Relaxed surfaces of Ti5Re21Si3 (R3m)

Miller indices refer to the conventional cell with roughly a = 13.4 Å, c = 8.2 Å. A slab's termination, or an adsorbate's site, needn't be the most stable one. Unless it was free, the lattice is the bulk crystal's, which may come from another functional.

A (11-20) slab with Re18Si10Ti8 beyond the crystal's formula (39 Re, 13 Si and 13 Ti atoms), relaxed in r2SCAN:
65
Lattice="8.2151 0 0 2.7384 7.7752 0 0 0 28.1671" pbc="T T F"
Ti 4.545 1.081 7.608
Si 1.272 1.416 7.632
Ti 8.655 4.01 7.557
Si 2.901 5.405 7.618
Si 4.87 6.78 7.587
Si 9.18 6.948 7.634
Ti 5.406 3.913 7.672
Re 6.984 1.724 8.418
Re 7.004 6.024 8.533
Re 2.96 3.13 8.588
Re 2.941 7.499 9.338
Re 2.967 0.487 9.513
Re 9.481 5.151 9.623
Si 4.913 2.455 9.931
Re 7.018 3.879 9.854
Ti 4.423 5.277 9.915
Re 0.964 2.348 10.048
Re 8.406 7.667 10.024
Re 6.479 6.213 11.333
Re 2.943 3.745 11.423
Re 1.567 0.005 11.579
Ti 7.227 1.399 11.592
Si 2.231 6.298 11.592
Re 4.082 1.227 11.938
Re 8.421 4.3 11.972
Re 5.722 3.544 12.178
Re 1.536 2.148 12.816
Re 4.314 5.562 12.848
Re 8.415 7.014 12.757
Re 5.678 1.487 14.084
Si 7.657 2.916 14.084
Re 3.723 3.086 14.084
Ti 1.758 4.909 14.084
Re 6.844 5.298 14.084
Ti 5.765 7.763 14.084
Ti 10.913 7.773 14.084
Re 4.314 5.562 15.319
Re 1.536 2.148 15.351
Re 8.415 7.014 15.41
Re 5.722 3.544 15.989
Re 4.082 1.227 16.229
Re 8.421 4.3 16.195
Re 1.567 0.005 16.589
Ti 7.227 1.399 16.575
Si 2.231 6.298 16.575
Re 2.943 3.745 16.744
Re 6.479 6.213 16.834
Re 0.964 2.348 18.119
Re 8.406 7.667 18.143
Si 4.913 2.455 18.236
Re 7.018 3.879 18.313
Ti 4.423 5.277 18.252
Re 9.481 5.151 18.544
Re 2.967 0.487 18.654
Re 2.941 7.499 18.829
Re 2.96 3.13 19.58
Re 7.004 6.024 19.635
Re 6.984 1.724 19.75
Si 1.272 1.416 20.536
Ti 5.406 3.913 20.495
Si 2.901 5.405 20.549
Si 9.18 6.948 20.533
Ti 4.545 1.081 20.559
Ti 8.655 4.01 20.61
Si 4.87 6.78 20.58

A (11-20) slab with Re9Si15Ti5 beyond the crystal's formula (30 Re, 18 Si and 10 Ti atoms), relaxed in r2SCAN:
58
Lattice="8.2151 0 0 2.7384 7.7752 0 0 0 26.812" pbc="T T F"
Si 3.227 3.533 7.597
Si 6.283 6.168 7.674
Si 10.421 6.558 7.722
Si 1.329 0.138 7.792
Si 4.424 1.428 7.922
Ti 7.256 1.474 7.85
Si 8.159 4.248 8.182
Si 5.771 3.572 8.48
Re 8.295 7.002 8.526
Re 4.247 5.514 8.579
Re 1.45 2.313 8.711
Ti 3.079 0.046 9.948
Re 5.714 1.514 10.066
Re 3.701 3.069 10.08
Ti 9.902 4.95 10.075
Re 6.796 5.291 10.16
Ti 10.936 7.751 10.176
Si 7.708 2.868 10.27
Re 4.294 5.545 11.148
Re 1.592 2.173 11.326
Re 8.385 7.005 11.272
Re 5.66 3.575 12.046
Re 4.091 1.209 12.198
Re 8.451 4.332 12.204
Ti 7.23 1.388 12.524
Si 10.396 6.271 12.536
Re 4.3 7.748 12.511
Re 2.981 3.749 12.73
Re 6.443 6.198 12.722
Re 0.966 2.31 14.09
Re 8.458 7.637 14.082
Si 4.919 2.384 14.276
Re 7.039 3.86 14.301
Ti 4.492 5.275 14.288
Re 2.974 0.445 14.608
Re 9.568 5.097 14.614
Re 2.921 7.462 14.766
Re 2.909 3.118 15.54
Re 7.069 6.06 15.486
Re 7.033 1.657 15.664
Si 4.969 6.756 16.542
Ti 5.459 3.864 16.636
Ti 4.425 1.062 16.737
Re 1.319 1.404 16.652
Re 2.976 5.402 16.746
Re 9.178 6.956 16.732
Ti 8.556 3.934 16.864
Re 6.927 6.201 18.101
Re 6.986 1.626 18.233
Re 2.818 3.115 18.286
Si 3.033 7.459 18.332
Si 2.682 0.36 18.63
Si 9.9 5.315 18.89
Si 6.805 4.026 19.02
Ti 4.518 5.361 18.962
Si 0.806 2.281 19.138
Si 4.944 2.671 19.09
Si 8.703 7.421 19.215

A (11-20) slab with Re15Si9Ti5 beyond the crystal's formula (36 Re, 12 Si and 10 Ti atoms), relaxed in r2SCAN:
58
Lattice="8.2151 0 0 2.7384 7.7752 0 0 0 26.812" pbc="T T F"
Si 3.248 3.644 7.632
Si 6.327 6.262 7.627
Ti 7.245 1.362 7.742
Si 1.6 0.104 7.752
Si 10.481 6.442 7.754
Re 4.1 1.231 7.963
Re 8.096 4.24 8.028
Re 5.773 3.453 8.233
Re 8.385 6.987 8.649
Re 1.462 2.31 8.658
Re 4.266 5.602 8.756
Ti 3.062 0.036 10.038
Re 5.668 1.489 10.037
Re 3.684 3.107 10.078
Ti 9.938 4.941 10.072
Re 6.842 5.278 10.111
Ti 8.209 0.071 10.154
Si 7.67 2.868 10.15
Re 4.287 5.576 11.232
Re 1.554 2.193 11.284
Re 8.416 7.014 11.309
Re 5.673 3.563 11.98
Re 4.069 1.248 12.194
Re 8.42 4.321 12.171
Re 1.542 0.019 12.545
Ti 7.208 1.411 12.521
Si 10.404 6.309 12.568
Re 2.947 3.766 12.726
Re 6.464 6.233 12.734
Re 0.987 2.345 14.078
Re 8.424 7.654 14.086
Si 4.927 2.422 14.244
Re 7.019 3.907 14.267
Ti 4.47 5.299 14.291
Re 2.943 0.433 14.641
Re 9.546 5.135 14.617
Re 2.935 7.451 14.832
Re 2.939 3.127 15.503
Re 7.031 6.08 15.528
Re 7.025 1.688 15.58
Ti 4.462 1.053 16.74
Re 1.365 1.39 16.701
Ti 5.471 3.958 16.658
Si 4.931 6.755 16.662
Re 9.16 6.994 16.734
Ti 8.539 3.924 16.774
Re 2.93 5.377 16.775
Re 7.004 1.714 18.056
Re 2.908 3.1 18.163
Re 6.938 6.198 18.154
Re 3.035 7.341 18.579
Re 2.619 0.352 18.784
Re 9.577 5.119 18.849
Si 5.004 2.554 19.058
Si 7.077 3.992 19.06
Ti 4.507 5.25 19.069
Si 0.85 2.374 19.185
Si 8.724 7.532 19.18

A (11-20) slab with Re8Si12Ti2 beyond the crystal's formula (29 Re, 15 Si and 7 Ti atoms), relaxed in r2SCAN:
51
Lattice="8.2151 0 0 2.7384 7.7752 0 0 0 25.6863" pbc="T T F"
Si 1.764 2.102 7.591
Si 4.309 5.556 7.588
Si 8.314 7.301 7.575
Re 4.07 1.257 8.428
Si 5.258 3.522 8.447
Si 8.563 4.685 8.526
Re 2.719 3.989 8.625
Re 4.308 7.759 8.574
Ti 7.173 1.319 8.683
Re 6.47 6.22 8.737
Si 10.454 6.474 8.743
Re 1.009 2.318 10.102
Re 6.994 3.825 10.205
Re 8.487 7.562 10.175
Ti 4.478 5.283 10.398
Si 4.934 2.245 10.499
Re 2.967 0.356 10.679
Re 9.614 5.15 10.769
Re 3.039 7.454 10.965
Re 2.931 3.104 11.53
Re 7.022 5.956 11.543
Re 7.079 1.663 11.6
Ti 4.5 0.975 12.843
Re 1.383 1.385 12.843
Ti 8.493 3.85 12.843
Ti 5.457 3.904 12.843
Re 2.958 5.379 12.843
Si 4.977 6.768 12.843
Re 9.172 6.989 12.843
Re 7.079 1.663 14.086
Re 7.022 5.956 14.143
Re 2.931 3.104 14.156
Re 3.039 7.454 14.722
Re 9.614 5.15 14.917
Re 2.967 0.356 15.007
Si 4.934 2.245 15.187
Ti 4.478 5.283 15.288
Re 6.994 3.825 15.481
Re 8.487 7.562 15.511
Re 1.009 2.318 15.584
Re 6.47 6.22 16.949
Si 10.454 6.474 16.943
Ti 7.173 1.319 17.003
Re 2.719 3.989 17.062
Re 4.308 7.759 17.112
Si 5.258 3.522 17.24
Si 8.563 4.685 17.16
Re 4.07 1.257 17.259
Si 1.764 2.102 18.095
Si 4.309 5.556 18.098
Si 8.314 7.301 18.112

A (11-20) slab with Re3Si9Ti3 beyond the crystal's formula (24 Re, 12 Si and 8 Ti atoms), relaxed in r2SCAN:
44
Lattice="8.2151 0 0 2.7384 7.7752 0 0 0 25.2846" pbc="T T F"
Si 7.02 1.639 8.114
Si 7.151 5.958 8.109
Si 3.029 3.056 8.195
Si 3 7.48 8.154
Ti 8.668 3.931 9.19
Re 2.928 5.304 9.261
Re 9.062 6.957 9.251
Ti 4.474 1.11 9.368
Re 1.397 1.49 9.374
Ti 5.406 3.916 9.361
Si 4.877 6.79 9.494
Re 7.001 1.747 10.503
Re 6.963 6.044 10.55
Re 2.951 3.183 10.682
Re 2.911 7.458 11.145
Re 2.954 0.465 11.412
Re 9.481 5.155 11.402
Re 7.009 3.918 11.799
Ti 4.443 5.306 11.806
Si 4.939 2.426 11.865
Re 8.399 7.666 11.915
Re 0.952 2.324 11.965
Re 6.428 6.211 13.32
Re 2.923 3.778 13.37
Si 10.416 6.314 13.419
Re 1.532 0.03 13.486
Ti 7.182 1.418 13.479
Re 4.004 1.268 13.883
Re 8.431 4.353 13.872
Re 5.649 3.57 14.14
Re 8.428 7.07 14.602
Re 1.486 2.157 14.735
Re 4.263 5.635 14.781
Si 7.615 2.902 15.79
Ti 8.144 0.028 15.923
Ti 9.95 4.998 15.916
Re 6.874 5.378 15.911
Re 5.666 1.416 16.024
Re 3.586 3.07 16.033
Ti 3.192 0.043 16.095
Si 5.739 3.593 17.131
Si 8.505 6.944 17.089
Si 1.674 2.07 17.175
Si 4.281 5.527 17.171

A (11-20) slab with Re15Si9Ti5 beyond the crystal's formula (36 Re, 12 Si and 10 Ti atoms), relaxed in r2SCAN:
58
Lattice="8.2151 0 0 2.7384 7.7752 0 0 0 26.812" pbc="T T F"
Si 6.388 6.452 7.508
Si 3.178 3.638 7.591
Re 1.638 0.165 7.691
Si 2.359 6.55 7.733
Ti 7.216 1.39 7.833
Re 4.1 1.202 7.926
Si 5.551 3.348 8.146
Re 7.894 4.256 8.128
Re 8.453 6.968 8.633
Re 1.424 2.398 8.676
Re 4.364 5.503 8.672
Ti 3.022 0.07 9.972
Ti 9.954 4.959 10.041
Re 5.646 1.45 10.05
Re 3.707 3.097 10.067
Re 6.886 5.257 10.143
Ti 2.772 7.771 10.149
Si 7.643 2.83 10.229
Re 4.317 5.563 11.19
Re 1.568 2.199 11.293
Re 8.408 7.003 11.304
Re 5.697 3.558 11.989
Re 4.099 1.231 12.205
Re 8.452 4.325 12.198
Re 1.556 0.011 12.532
Ti 7.226 1.384 12.54
Si 10.421 6.29 12.552
Re 2.98 3.753 12.715
Re 6.454 6.231 12.741
Re 0.977 2.343 14.071
Re 8.456 7.641 14.097
Si 4.945 2.402 14.26
Re 7.033 3.898 14.28
Ti 4.487 5.271 14.272
Re 2.976 0.437 14.614
Re 9.576 5.118 14.607
Re 2.959 7.445 14.823
Re 2.931 3.116 15.508
Re 7.044 6.087 15.519
Re 7.055 1.676 15.622
Si 4.905 6.718 16.583
Re 1.409 1.37 16.669
Ti 5.51 3.884 16.663
Re 9.183 6.985 16.744
Ti 4.478 1.071 16.771
Ti 8.499 3.958 16.84
Re 2.907 5.338 16.762
Re 7.102 1.616 18.14
Re 6.9 6.286 18.136
Re 2.976 3.08 18.179
Re 2.417 0.369 18.684
Si 2.813 7.235 18.666
Re 9.577 5.09 18.886
Ti 4.477 5.278 18.979
Si 5.098 2.662 19.079
Re 7.114 4.053 19.121
Si 8.655 7.526 19.221
Si 0.912 2.564 19.304

A (11-20) slab with Re3Si7Ti3 beyond the crystal's formula (45 Re, 13 Si and 13 Ti atoms), relaxed in r2SCAN:
71
Lattice="8.2151 0 0 2.7384 7.7752 0 0 0 30.7799" pbc="T T F"
Si 1.849 2.1 7.506
Si 4.409 5.379 7.535
Si 8.468 6.949 7.567
Ti 3.161 0.001 8.627
Re 3.751 3.145 8.613
Re 5.65 1.477 8.69
Ti 9.924 4.983 8.733
Re 6.742 5.291 8.732
Si 7.608 2.914 8.842
Ti 10.908 7.743 8.764
Re 1.553 2.182 9.916
Re 4.252 5.639 9.901
Re 8.412 7.06 10.013
Re 5.628 3.564 10.625
Re 4.029 1.279 10.801
Re 8.424 4.34 10.775
Re 1.536 0.059 11.165
Ti 7.208 1.433 11.161
Si 10.398 6.334 11.21
Re 2.94 3.784 11.323
Re 6.44 6.202 11.331
Re 0.964 2.363 12.699
Re 8.392 7.673 12.704
Si 4.906 2.406 12.866
Re 7.003 3.909 12.868
Ti 4.457 5.333 12.905
Re 9.538 5.146 13.244
Re 2.927 0.441 13.269
Re 2.938 7.454 13.477
Re 2.921 3.147 14.075
Re 7.004 6.057 14.118
Re 7.01 1.701 14.154
Ti 4.467 1.048 15.39
Re 1.335 1.422 15.39
Ti 5.407 3.9 15.39
Ti 8.47 3.89 15.39
Re 2.917 5.404 15.39
Si 4.906 6.828 15.39
Re 9.178 7.002 15.39
Re 7.01 1.701 16.626
Re 2.921 3.147 16.705
Re 7.004 6.057 16.662
Re 2.938 7.454 17.303
Re 2.927 0.441 17.511
Re 9.538 5.146 17.536
Si 4.906 2.406 17.914
Re 7.003 3.909 17.912
Ti 4.457 5.333 17.875
Re 0.964 2.363 18.081
Re 8.392 7.673 18.076
Re 6.44 6.202 19.449
Re 2.94 3.784 19.457
Re 1.536 0.059 19.615
Ti 7.208 1.433 19.619
Si 10.398 6.334 19.57
Re 4.029 1.279 19.979
Re 8.424 4.34 20.005
Re 5.628 3.564 20.155
Re 8.412 7.06 20.767
Re 1.553 2.182 20.864
Re 4.252 5.639 20.879
Si 7.608 2.914 21.938
Ti 9.924 4.983 22.047
Re 6.742 5.291 22.048
Ti 10.908 7.743 22.016
Re 5.65 1.477 22.09
Ti 3.161 0.001 22.153
Re 3.751 3.145 22.167
Si 4.409 5.379 23.244
Si 8.468 6.949 23.213
Si 1.849 2.1 23.274

A (11-20) slab with Re20Si8Ti8 beyond the crystal's formula (41 Re, 11 Si and 13 Ti atoms), relaxed in r2SCAN:
65
Lattice="8.2151 0 0 2.7384 7.7752 0 0 0 28.1671" pbc="T T F"
Ti 8.668 3.95 7.491
Re 2.905 5.314 7.544
Ti 4.554 1.071 7.613
Ti 5.42 3.914 7.648
Si 4.879 6.704 7.563
Si 9.183 6.938 7.57
Si 1.302 1.41 7.672
Re 7 1.725 8.432
Re 2.941 3.137 8.641
Re 7.022 6.023 8.563
Re 2.916 7.507 9.319
Re 2.972 0.455 9.486
Re 9.47 5.187 9.577
Si 4.927 2.448 9.923
Re 7.025 3.878 9.854
Ti 4.441 5.292 9.9
Re 8.422 7.671 10.027
Re 0.947 2.35 10.066
Re 6.484 6.223 11.342
Re 2.92 3.784 11.419
Re 1.567 0.014 11.573
Ti 7.216 1.411 11.609
Si 10.427 6.318 11.575
Re 4.07 1.252 11.931
Re 8.412 4.301 11.985
Re 5.705 3.559 12.169
Re 1.544 2.157 12.813
Re 4.301 5.582 12.848
Re 8.412 7.028 12.758
Ti 8.175 -0.001 14.084
Re 5.668 1.503 14.084
Si 7.656 2.924 14.084
Re 3.722 3.105 14.084
Ti 1.751 4.928 14.084
Re 6.836 5.309 14.084
Ti 5.764 7.771 14.084
Re 4.301 5.582 15.319
Re 1.544 2.157 15.354
Re 8.412 7.028 15.409
Re 5.705 3.559 15.998
Re 4.07 1.252 16.236
Re 8.412 4.301 16.182
Re 1.567 0.014 16.594
Ti 7.216 1.411 16.558
Si 10.427 6.318 16.593
Re 2.92 3.784 16.748
Re 6.484 6.223 16.825
Re 0.947 2.35 18.101
Re 8.422 7.671 18.14
Si 4.927 2.448 18.245
Re 7.025 3.878 18.313
Ti 4.441 5.292 18.268
Re 9.47 5.187 18.59
Re 2.972 0.455 18.681
Re 2.916 7.507 18.848
Re 2.941 3.137 19.527
Re 7.022 6.023 19.604
Re 7 1.725 19.735
Si 1.302 1.41 20.495
Ti 5.42 3.914 20.519
Ti 4.554 1.071 20.554
Re 2.905 5.314 20.623
Si 4.879 6.704 20.604
Si 9.183 6.938 20.597
Ti 8.668 3.95 20.677
